Relaxed surfaces of MgTi3N4 (Cmmm)

Miller indices refer to the conventional cell with roughly a = 6.0 Å, b = 8.5 Å, c = 3.0 Å. A slab's termination, or an adsorbate's site, needn't be the most stable one. Unless it was free, the lattice is the bulk crystal's, which may come from another functional.

A (201) slab with OH added as an adsorbate (1 H, 4 Mg, 16 N, 1 O and 12 Ti atoms), relaxed in RPBE with the first 16 atoms held:
34
Lattice="6.066 0 0 0.0045 6.066 0 0 0 21.2132" pbc="T T F"
Mg 1.482 1.481 6.063
N 3.064 3.061 6.124
N 6.031 3.061 6.136
N 3.065 6.029 6.136
N 6.009 6.004 6.057
Ti 4.52 1.529 6.289
Ti 1.532 4.519 6.289
Ti 4.583 4.579 6.276
N 4.531 4.528 8.22
Ti 2.981 0.056 8.339
N 1.527 1.526 8.302
N 4.546 1.518 8.256
Ti 0.058 2.98 8.339
Ti 3.021 3.019 8.28
N 1.521 4.545 8.256
Mg 6.067 6.062 8.294
Ti 1.525 1.56 10.446
Ti 4.534 1.598 10.392
N 3.026 3.03 10.42
Ti 1.544 4.475 10.392
Mg 4.578 4.542 10.443
N 0.03 0.037 10.491
N 3.037 0.017 10.456
N 0.028 3.036 10.471
Ti 3.058 0.008 12.407
Ti 6.062 0.014 12.433
N 1.504 1.465 12.549
N 4.578 1.476 12.542
N 1.506 4.61 12.55
Mg 3.06 3.056 12.685
N 4.604 4.634 12.658
Ti 0.019 3.078 12.776
O 0.078 2.985 14.659
H 5.856 3.73 15.207

A (201) slab (4 Mg, 16 N and 12 Ti atoms), relaxed in RPBE with the first 16 atoms held:
32
Lattice="6.066 0 0 0.0045 6.066 0 0 0 21.2132" pbc="T T F"
Mg 1.482 1.481 6.063
N 3.064 3.061 6.124
N 6.031 3.061 6.136
N 3.065 6.029 6.136
N 6.009 6.004 6.057
Ti 4.52 1.529 6.289
Ti 1.532 4.519 6.289
Ti 4.583 4.579 6.276
N 4.531 4.528 8.22
Ti 2.981 0.056 8.339
N 1.527 1.526 8.302
N 4.546 1.518 8.256
Ti 0.058 2.98 8.339
Ti 3.021 3.019 8.28
N 1.521 4.545 8.256
Mg 6.067 6.062 8.294
Ti 1.542 1.54 10.431
Ti 4.503 1.575 10.373
N 3.035 3.032 10.411
Ti 1.579 4.501 10.373
Mg 4.564 4.56 10.419
N 0.029 0.029 10.495
N 3.038 0.013 10.46
N 0.015 3.038 10.46
Ti 3.031 0.037 12.424
Ti 0.039 3.031 12.423
Ti 6.05 6.045 12.437
N 1.497 1.496 12.584
N 4.596 1.495 12.581
N 1.499 4.595 12.581
Mg 3.078 3.076 12.651
N 4.622 4.618 12.653

A (010) slab with MgN2Ti beyond the crystal's formula (4 Mg, 14 N and 10 Ti atoms), relaxed in r2SCAN:
28
Lattice="2.9952 0 0 0 6.0096 0 0 0 27.4196" pbc="T T F"
Mg 0 0 7.276
N 1.498 1.588 7.364
N 1.498 4.421 7.364
Ti 0 3.005 7.485
N 0 3.005 9.423
N 0 0 9.47
Ti 1.498 1.434 9.49
Ti 1.498 4.576 9.49
Ti 0 0 11.594
N 1.498 1.462 11.594
Mg 0 3.005 11.581
N 1.498 4.548 11.594
N 0 0 13.697
Ti 1.498 1.502 13.71
N 0 3.005 13.723
Ti 1.498 4.507 13.71
Mg 0 0 15.838
N 1.498 1.543 15.826
Ti 0 3.005 15.826
N 1.498 4.467 15.826
Ti 1.498 1.571 17.93
N 0 3.005 17.95
Ti 1.498 4.438 17.93
N 0 0 17.996
Ti 0 0 19.935
N 1.498 1.416 20.056
Mg 0 3.005 20.144
N 1.498 4.593 20.056

A (010) slab with N12Ti10 beyond the crystal's formula (4 Mg, 28 N and 22 Ti atoms), relaxed in r2SCAN:
54
Lattice="5.9904 0 0 2.9952 6.0096 0 0 0 27.4547" pbc="T T F"
N 2.995 0 7.275
N 0 0 7.388
N 2.995 2.99 7.403
N 5.99 3.019 7.403
Ti 1.524 1.472 7.565
Ti 4.466 1.472 7.565
Ti 4.52 4.538 7.565
Ti 7.461 4.538 7.565
Mg 0 0 9.529
N 1.464 1.57 9.485
N 4.526 1.57 9.485
Ti 2.995 2.934 9.53
Ti 5.99 3.075 9.53
N 4.459 4.439 9.485
N 7.522 4.439 9.485
N 0 0 11.63
Ti 1.522 1.483 11.563
Ti 4.469 1.483 11.563
N 2.995 2.998 11.594
N 5.99 3.011 11.594
Ti 4.517 4.527 11.563
Ti 7.464 4.527 11.563
N 2.995 0 11.667
Ti 0 0 13.727
Ti 2.995 0 13.727
N 1.498 1.439 13.727
N 4.493 1.439 13.727
Mg 2.995 3.008 13.727
Mg 5.99 3.001 13.727
N 4.493 4.57 13.727
N 7.488 4.57 13.727
N 0 0 15.825
N 2.995 0 15.788
Ti 1.522 1.483 15.892
Ti 4.469 1.483 15.892
N 2.995 2.998 15.86
N 5.99 3.011 15.86
Ti 4.517 4.527 15.892
Ti 7.464 4.527 15.892
Mg 0 0 17.926
Ti 2.995 2.934 17.925
Ti 5.99 3.075 17.925
N 1.464 1.57 17.969
N 4.526 1.57 17.969
N 4.459 4.439 17.969
N 7.522 4.439 17.969
Ti 1.524 1.472 19.89
Ti 4.466 1.472 19.89
Ti 4.52 4.538 19.89
Ti 7.461 4.538 19.89
N 0 0 20.067
N 2.995 2.99 20.052
N 5.99 3.019 20.052
N 2.995 0 20.18

A (010) slab with N2 beyond the crystal's formula (6 Mg, 26 N and 18 Ti atoms), relaxed in r2SCAN:
50
Lattice="2.9952 0 0 0 12.0193 0 0 0 27.4547" pbc="T T F"
N 0 0 7.335
Ti 1.498 1.497 7.506
N 0 2.74 7.477
N 0 9.279 7.477
Ti 1.498 10.523 7.506
Ti 0 3.138 9.317
Ti 0 8.881 9.317
Mg 0 6.01 9.411
Mg 0 0 9.511
N 1.498 1.574 9.481
N 1.498 10.445 9.481
N 1.498 4.481 9.551
N 1.498 7.539 9.551
N 0 0 11.617
Ti 1.498 1.525 11.612
N 0 3.006 11.575
Ti 1.498 4.512 11.606
N 0 6.01 11.628
Ti 1.498 7.507 11.606
N 0 9.013 11.575
Ti 1.498 10.495 11.612
Ti 0 0 13.727
N 1.498 1.462 13.727
Mg 0 3.014 13.727
N 1.498 4.559 13.727
Ti 0 6.01 13.727
N 1.498 7.46 13.727
Mg 0 9.006 13.727
N 1.498 10.557 13.727
N 0 0 15.838
Ti 1.498 1.525 15.843
Ti 1.498 4.512 15.849
N 0 6.01 15.827
Ti 1.498 7.507 15.849
Ti 1.498 10.495 15.843
N 0 3.006 15.88
N 0 9.013 15.88
Mg 0 0 17.944
N 1.498 4.481 17.903
N 1.498 7.539 17.903
N 1.498 1.574 17.974
Mg 0 6.01 18.044
N 1.498 10.445 17.974
Ti 0 3.138 18.138
Ti 0 8.881 18.138
Ti 1.498 1.497 19.949
Ti 1.498 10.523 19.949
N 0 2.74 19.978
N 0 9.279 19.978
N 0 0 20.119

A (010) slab with Mg4N4Ti2 beyond the crystal's formula (8 Mg, 20 N and 14 Ti atoms), relaxed in r2SCAN:
42
Lattice="2.9952 0 0 0 12.0193 0 0 0 31.6595" pbc="T T F"
Mg 1.424 1.114 9.383
Mg 2.923 2.976 11.516
Mg 2.923 8.948 11.515
N 1.426 1.362 11.577
N 1.426 4.554 11.619
N 1.426 7.375 11.617
N 1.426 10.545 11.598
Ti 2.926 5.96 11.734
Ti 2.924 11.911 11.716
Ti 1.427 1.5 13.726
N 2.924 2.943 13.689
Ti 1.427 4.376 13.749
N 2.924 5.959 13.663
N 2.924 8.962 13.709
N 2.924 11.961 13.673
Ti 1.427 7.537 13.751
Ti 1.426 10.394 13.777
N 1.426 1.48 15.824
Ti 2.925 2.95 15.822
N 1.426 4.427 15.819
Mg 2.924 5.963 15.825
N 1.426 7.489 15.835
Ti 2.925 8.96 15.837
N 1.426 10.437 15.841
Mg 2.924 11.973 15.834
Ti 1.427 1.527 17.909
Ti 1.426 4.385 17.883
Ti 1.427 7.51 17.934
Ti 1.427 10.385 17.91
N 2.924 2.952 17.951
N 2.924 5.952 17.987
N 2.924 8.953 17.97
N 2.924 11.969 17.997
Ti 2.924 5.901 19.944
Ti 2.926 11.97 19.925
N 1.426 1.365 20.042
N 1.426 10.563 20.041
Mg 2.923 2.938 20.144
N 1.426 4.535 20.061
N 1.426 7.372 20.083
Mg 2.923 8.985 20.143
Mg 1.424 7.124 22.277
